Relaxed point defects in Sr3Ba3Be2O8 (C2)

Each is one defect in a periodic cell, named by the atoms that it adds and removes. Nearby atoms may have rearranged, and its site needn't be the most stable one. Unless it was free, the lattice is the bulk crystal's, which may come from another functional.

F in place of one O atom (Ba12Be8FO31Sr12, charge +1), loosely relaxed in r2SCAN:
64
Lattice="4.3422 -7.4821 -5.3051 -4.3422 -7.4821 5.3051 -4.3029 0 -10.5779" pbc="T T T"
O -2.086 -5.368 -13.203
Be -2.111 -3.805 -13.232
F 0.167 -7.467 -12.013
O -4.3 -13.437 -10.564
Ba -0.521 -9.768 -10.594
Be -4.291 -7.502 -10.588
O -4.291 -5.933 -10.57
O -2.938 -8.287 -10.48
Ba -1.683 -5.91 -10.537
O -2.23 -11.214 -9.205
O -2.245 -3.762 -9.19
O -5.107 -10.513 -8.103
O 1.376 -6.773 -8.109
Sr -3.826 -12.663 -7.999
O 0.016 -9.086 -7.962
Be 0.021 -7.53 -7.95
Ba 0.043 -4.445 -7.953
O -5.103 -2.972 -8.033
Sr -2.586 -8.974 -7.926
O -6.451 -5.314 -7.921
Sr -3.877 -5.258 -7.928
Be -6.456 -3.759 -7.917
Sr -2.552 -1.61 -7.948
O -1.328 -6.761 -7.788
O -4.205 -7.481 -6.686
O -3.486 -12.109 -5.483
O 2.993 -8.313 -5.441
O -3.501 -4.558 -5.413
O -2.184 -2.175 -5.354
Sr -2.066 -14.256 -5.251
Be -2.158 -11.293 -5.306
Ba -4.805 -9.719 -5.341
O -2.166 -9.726 -5.308
Ba 0.485 -9.71 -5.299
Sr -2.157 -6.752 -5.284
Ba -5.982 -6.004 -5.255
Ba 1.694 -5.967 -5.328
Be -2.168 -3.751 -5.298
O -0.817 -12.073 -5.134
O -7.322 -8.331 -5.11
O -0.833 -4.544 -5.138
O -0.1 -7.485 -3.89
O -3.017 -6.779 -2.798
O -4.352 -9.104 -2.656
Sr -1.741 -8.993 -2.673
Ba 2.078 -8.166 -2.665
Sr -0.405 -12.729 -2.612
Be -4.363 -7.546 -2.635
Sr -0.439 -5.235 -2.634
Ba -4.328 -4.457 -2.626
Sr -1.715 -1.516 -2.647
O 0.828 -10.486 -2.514
O -5.73 -6.798 -2.451
O 0.841 -3.047 -2.496
O -2.056 -11.218 -1.394
O -2.066 -3.744 -1.402
O -1.318 -8.303 -0.149
Sr -0.003 -10.484 -0.021
Ba -3.837 -9.703 0.029
Ba -2.636 -5.97 -0.008
Sr -0.015 -3.027 -0.004
Be -0.007 -0.044 0.01
O -4.428 -7.482 1.409
Ba -2.172 -8.179 2.646

F in place of one O atom (Ba12Be8FO31Sr12, atomic moments summing to 0.4 μB), loosely relaxed in r2SCAN:
64
Lattice="4.3422 -7.4821 -5.3051 -4.3422 -7.4821 5.3051 -4.3029 0 -10.5779" pbc="T T T"
O -2.102 -5.369 -13.221
F 0.172 -7.459 -12.272
O -4.293 -13.441 -10.57
Ba -0.518 -9.686 -10.614
Ba -1.634 -5.945 -10.56
Sr -4.299 -3.045 -10.576
Be -4.294 -0.049 -10.567
O -2.966 -8.295 -10.494
O -4.308 -5.934 -10.541
O -2.231 -11.192 -9.192
O -2.221 -3.761 -9.185
O -5.128 -10.514 -8.112
O -5.114 -2.992 -8.077
Sr -3.829 -12.651 -8.026
Be 0.056 -7.526 -8.048
O 1.458 -6.754 -7.991
Ba 0.041 -4.467 -7.956
Sr -2.533 -1.603 -7.978
O 0.043 -9.11 -7.894
Sr -2.543 -8.946 -7.932
O -6.459 -5.333 -7.921
Sr -3.86 -5.256 -7.948
Be -6.462 -3.777 -7.917
O -1.3 -6.741 -7.722
O -4.199 -7.482 -6.688
O -3.483 -12.106 -5.509
Ba -4.797 -9.725 -5.365
O 3.012 -8.327 -5.414
O -3.499 -4.562 -5.397
O -2.173 -2.181 -5.427
Be -2.155 -11.298 -5.311
O -2.166 -9.729 -5.297
Ba 0.489 -9.713 -5.297
Sr -2.144 -6.747 -5.29
Ba -5.977 -5.969 -5.27
Ba 1.684 -5.979 -5.339
Be -2.171 -3.751 -5.315
Sr -2.136 -14.296 -5.243
O -7.295 -8.329 -5.155
O -0.824 -12.079 -5.115
O -0.834 -4.538 -5.117
O -0.106 -7.492 -3.887
O -2.995 -6.773 -2.783
O -4.334 -9.094 -2.679
Sr -1.744 -8.996 -2.674
Ba 2.072 -8.186 -2.68
Ba -4.322 -4.443 -2.65
Be 2.173 -3.809 -2.662
Sr -0.433 -12.754 -2.619
Be -4.349 -7.534 -2.642
Sr -0.439 -5.246 -2.634
Sr -1.701 -1.504 -2.619
O 0.82 -10.507 -2.496
O -5.715 -6.79 -2.475
O 0.823 -3.046 -2.511
O -2.062 -11.212 -1.392
O -2.055 -3.75 -1.394
O -1.333 -8.301 -0.155
Sr -0.005 -10.484 -0.021
Ba -3.844 -9.702 0.025
Be -0.002 -7.497 -0.008
Ba -2.67 -5.973 -0.013
O -4.437 -7.5 1.408
Ba -2.174 -8.18 2.637

F in place of one O atom (Ba12Be8FO31Sr12, charge -1), loosely relaxed in r2SCAN:
64
Lattice="4.3422 -7.4821 -5.3051 -4.3422 -7.4821 5.3051 -4.3029 0 -10.5779" pbc="T T T"
Ba -2.129 -8.231 -13.229
F -2.102 -5.441 -13.023
O 0.098 -7.477 -11.981
Ba -0.507 -9.724 -10.6
Sr -4.29 -3.048 -10.567
O -2.976 -8.344 -10.391
Ba -1.614 -6.033 -10.448
O -2.245 -11.259 -9.163
O -2.264 -3.761 -9.163
O 1.324 -6.795 -8.179
O -5.101 -3.044 -8.024
Sr -3.794 -12.733 -7.886
O -5.011 -10.525 -7.911
O -0.01 -9.109 -7.916
Sr -2.649 -9.044 -7.908
Be -0.011 -7.555 -7.93
O -6.446 -5.363 -7.949
Sr -3.858 -5.266 -7.918
Ba 0.02 -4.434 -7.943
Be -6.458 -3.808 -7.93
Sr -2.612 -1.529 -7.903
O -1.37 -6.797 -7.772
O -4.234 -7.484 -6.661
O -3.476 -12.082 -5.398
O 2.994 -8.342 -5.379
Ba 1.636 -5.935 -5.384
O -3.518 -4.584 -5.425
Sr -2.13 -14.287 -5.279
Be -2.148 -11.269 -5.271
Ba -4.851 -9.743 -5.312
O -2.158 -9.697 -5.28
Ba 0.498 -9.687 -5.282
Sr -2.16 -6.79 -5.285
Be -2.185 -3.781 -5.276
O -0.801 -12.063 -5.197
Ba -6.011 -5.985 -5.245
O -0.861 -4.587 -5.155
O -2.19 -2.217 -5.232
O -7.325 -8.313 -5.074
O -0.075 -7.446 -3.839
O -2.999 -6.769 -2.799
Sr -0.428 -12.727 -2.677
O -4.348 -9.091 -2.652
Sr -1.726 -9.003 -2.679
Sr -0.44 -5.192 -2.654
Sr -1.718 -1.511 -2.663
O 0.838 -10.527 -2.555
Be -4.351 -7.539 -2.64
Ba -4.328 -4.445 -2.632
O -5.706 -6.768 -2.494
O 0.881 -3.021 -2.35
O -2.054 -11.226 -1.635
O -2.056 -3.747 -1.406
O -1.341 -8.323 -0.147
O 0.025 -5.971 -0.053
O -0.022 -13.446 -0.045
Sr -0.127 -10.599 0.027
Ba -3.796 -9.738 0.036
Be 0.005 -7.545 -0.013
Ba -2.65 -5.986 -0.043
Be -0.022 -0.047 0.019
O -4.433 -7.489 1.434
Be -2.135 -11.139 2.352
Ba -2.196 -8.179 2.664

F in place of one O atom (Ba12Be8FO31Sr12, charge +1), relaxed in HSE06:
64
Lattice="4.3422 -7.4821 -5.3051 -4.3422 -7.4821 5.3051 -4.3029 0 -10.5779" pbc="T T T"
O -2.089 -5.365 -13.202
Be -2.112 -3.803 -13.232
F 0.155 -7.471 -12.014
O -4.298 -13.443 -10.565
Ba -0.507 -9.778 -10.596
Be -4.288 -7.501 -10.589
O -4.293 -5.936 -10.57
Be -4.308 -0.045 -10.567
O -2.935 -8.285 -10.49
Ba -1.697 -5.904 -10.539
O -2.232 -11.214 -9.207
O -2.238 -3.76 -9.194
O -5.11 -10.512 -8.098
O 1.376 -6.773 -8.105
Sr -3.836 -12.648 -7.993
O 0.016 -9.086 -7.963
Be 0.023 -7.53 -7.952
O -5.109 -2.972 -8.024
Sr -2.58 -8.96 -7.924
O -6.452 -5.315 -7.917
Sr -3.882 -5.244 -7.925
Ba 0.048 -4.466 -7.947
Be -6.457 -3.76 -7.915
Sr -2.54 -1.604 -7.948
O -1.324 -6.763 -7.795
O -4.214 -7.483 -6.682
O -3.484 -12.108 -5.476
O 2.993 -8.31 -5.432
O -3.504 -4.56 -5.405
O -2.185 -2.182 -5.358
Sr -2.062 -14.245 -5.253
Be -2.158 -11.293 -5.306
Ba -4.786 -9.721 -5.345
O -2.166 -9.731 -5.309
Ba 0.474 -9.719 -5.298
Sr -2.159 -6.739 -5.282
Ba 1.706 -5.965 -5.325
Be -2.171 -3.753 -5.3
Ba -5.996 -6.007 -5.245
O -0.816 -12.072 -5.143
O -7.32 -8.331 -5.119
O -0.835 -4.542 -5.146
O -0.098 -7.486 -3.893
O -3.02 -6.783 -2.793
O -4.348 -9.106 -2.659
Sr -1.747 -8.986 -2.674
Ba 2.071 -8.185 -2.665
Sr -0.4 -12.712 -2.618
Be -4.364 -7.549 -2.636
Sr -0.431 -5.223 -2.643
Ba -4.326 -4.478 -2.624
Sr -1.724 -1.507 -2.644
O 0.83 -10.487 -2.515
O -5.727 -6.8 -2.455
O 0.841 -3.047 -2.502
O -2.056 -11.22 -1.389
O -2.063 -3.749 -1.4
O -1.315 -8.3 -0.143
Sr -0.008 -10.471 -0.023
Ba -3.853 -9.714 0.025
Ba -2.625 -5.965 -0.008
Sr -0.018 -3.013 0.001
O -4.42 -7.484 1.41
Ba -2.17 -8.206 2.645

F in place of one O atom (Ba12Be8FO31Sr12, atomic moments summing to 0.4 μB), relaxed in HSE06:
64
Lattice="4.3422 -7.4821 -5.3051 -4.3422 -7.4821 5.3051 -4.3029 0 -10.5779" pbc="T T T"
O -2.112 -5.365 -13.217
F 0.152 -7.467 -12.301
O -4.289 -13.446 -10.567
Ba -0.505 -9.693 -10.613
Ba -1.656 -5.934 -10.566
Be -4.29 -0.049 -10.563
O -2.963 -8.291 -10.506
O -4.312 -5.937 -10.528
O -2.23 -11.192 -9.199
O -2.229 -3.762 -9.189
O -5.139 -10.511 -8.109
Be 0.061 -7.526 -8.06
O -5.121 -3.003 -8.072
Sr -3.841 -12.638 -8.018
O 1.463 -6.753 -7.972
Ba 0.05 -4.484 -7.959
Sr -2.515 -1.594 -7.976
O 0.049 -9.113 -7.896
Sr -2.522 -8.932 -7.94
O -6.462 -5.341 -7.916
Sr -3.869 -5.245 -7.94
Be -6.465 -3.785 -7.915
O -1.294 -6.741 -7.717
O -4.204 -7.485 -6.695
O -3.483 -12.103 -5.508
Ba -4.781 -9.735 -5.365
O 3.018 -8.328 -5.404
O -3.5 -4.562 -5.388
O -2.176 -2.191 -5.446
Be -2.155 -11.299 -5.313
O -2.167 -9.734 -5.301
Ba 0.472 -9.722 -5.303
Sr -2.142 -6.732 -5.29
Ba -5.988 -5.972 -5.271
Ba 1.7 -5.98 -5.341
Be -2.171 -3.755 -5.32
Sr -2.131 -14.284 -5.241
O -7.292 -8.329 -5.164
O -0.824 -12.078 -5.122
O -0.834 -4.538 -5.119
O -0.1 -7.496 -3.889
O -2.99 -6.77 -2.773
O -4.326 -9.089 -2.686
Sr -1.749 -8.993 -2.669
Ba 2.069 -8.207 -2.675
Be 2.167 -3.807 -2.66
Sr -0.437 -12.739 -2.62
Be -4.341 -7.53 -2.643
Sr -0.44 -5.234 -2.63
Ba -4.317 -4.457 -2.648
Sr -1.711 -1.491 -2.612
O 0.824 -10.511 -2.496
O -5.704 -6.79 -2.479
O 0.821 -3.041 -2.511
O -2.067 -11.214 -1.381
O -2.06 -3.749 -1.388
O -1.334 -8.296 -0.145
Sr -0.01 -10.465 -0.026
Ba -3.861 -9.715 0.016
Be -0.002 -7.496 -0.005
Ba -2.657 -5.965 -0.013
Sr -0.005 -3.038 0.002
O -4.425 -7.507 1.411
Ba -2.171 -8.199 2.64

F in place of one O atom (Ba12Be8FO31Sr12, charge -1), relaxed in HSE06:
64
Lattice="4.3422 -7.4821 -5.3051 -4.3422 -7.4821 5.3051 -4.3029 0 -10.5779" pbc="T T T"
O -2.106 -5.373 -13.219
F 0.167 -7.46 -12.312
O -4.283 -13.439 -10.558
Ba -0.516 -9.656 -10.604
Ba -1.62 -5.935 -10.558
Sr -4.29 -3.039 -10.564
Be -4.285 -0.044 -10.553
O -2.975 -8.288 -10.499
O -4.317 -5.937 -10.49
O -2.24 -11.182 -9.159
O -2.219 -3.752 -9.169
O -5.142 -10.512 -8.101
Be 0.08 -7.523 -8.131
O -5.124 -3 -8.101
Sr -3.834 -12.634 -8.003
Ba 0.048 -4.497 -7.959
Sr -2.508 -1.593 -7.972
Sr -2.486 -8.908 -7.932
O 1.516 -6.751 -7.913
O -6.461 -5.341 -7.9
Sr -3.855 -5.241 -7.93
Be -6.462 -3.783 -7.896
O 0.054 -9.124 -7.845
O -1.275 -6.716 -7.658
O -4.197 -7.483 -6.684
O -3.467 -12.082 -5.514
O -2.165 -2.205 -5.477
Ba -4.769 -9.722 -5.354
O 3.024 -8.328 -5.377
Be -2.14 -11.284 -5.294
Ba 0.49 -9.71 -5.282
Sr -2.135 -6.738 -5.278
Ba 1.691 -5.98 -5.333
Ba -5.975 -5.945 -5.264
O -3.491 -4.576 -5.346
Be -2.164 -3.763 -5.313
Sr -2.153 -14.293 -5.225
O -2.161 -9.717 -5.249
O -7.283 -8.323 -5.179
O -0.817 -12.067 -5.079
O -0.825 -4.539 -5.077
O -0.103 -7.488 -3.863
O -4.32 -9.08 -2.678
Sr -1.745 -8.992 -2.655
Ba 2.078 -8.199 -2.667
O -2.981 -6.766 -2.734
Ba -4.308 -4.421 -2.65
Be 2.167 -3.814 -2.65
Sr -0.448 -12.744 -2.607
Be -4.338 -7.52 -2.63
Sr -0.433 -5.237 -2.615
Sr -1.704 -1.483 -2.586
O 0.821 -10.514 -2.476
O -5.705 -6.781 -2.5
O 0.819 -3.045 -2.518
O -2.072 -11.207 -1.366
O -2.043 -3.754 -1.369
O -1.341 -8.297 -0.127
Sr -0.001 -10.466 -0.014
Ba -3.862 -9.717 0.025
Be -0.01 -7.494 0.014
Ba -2.669 -5.964 -0.002
O -4.422 -7.514 1.425
Ba -2.167 -8.196 2.648
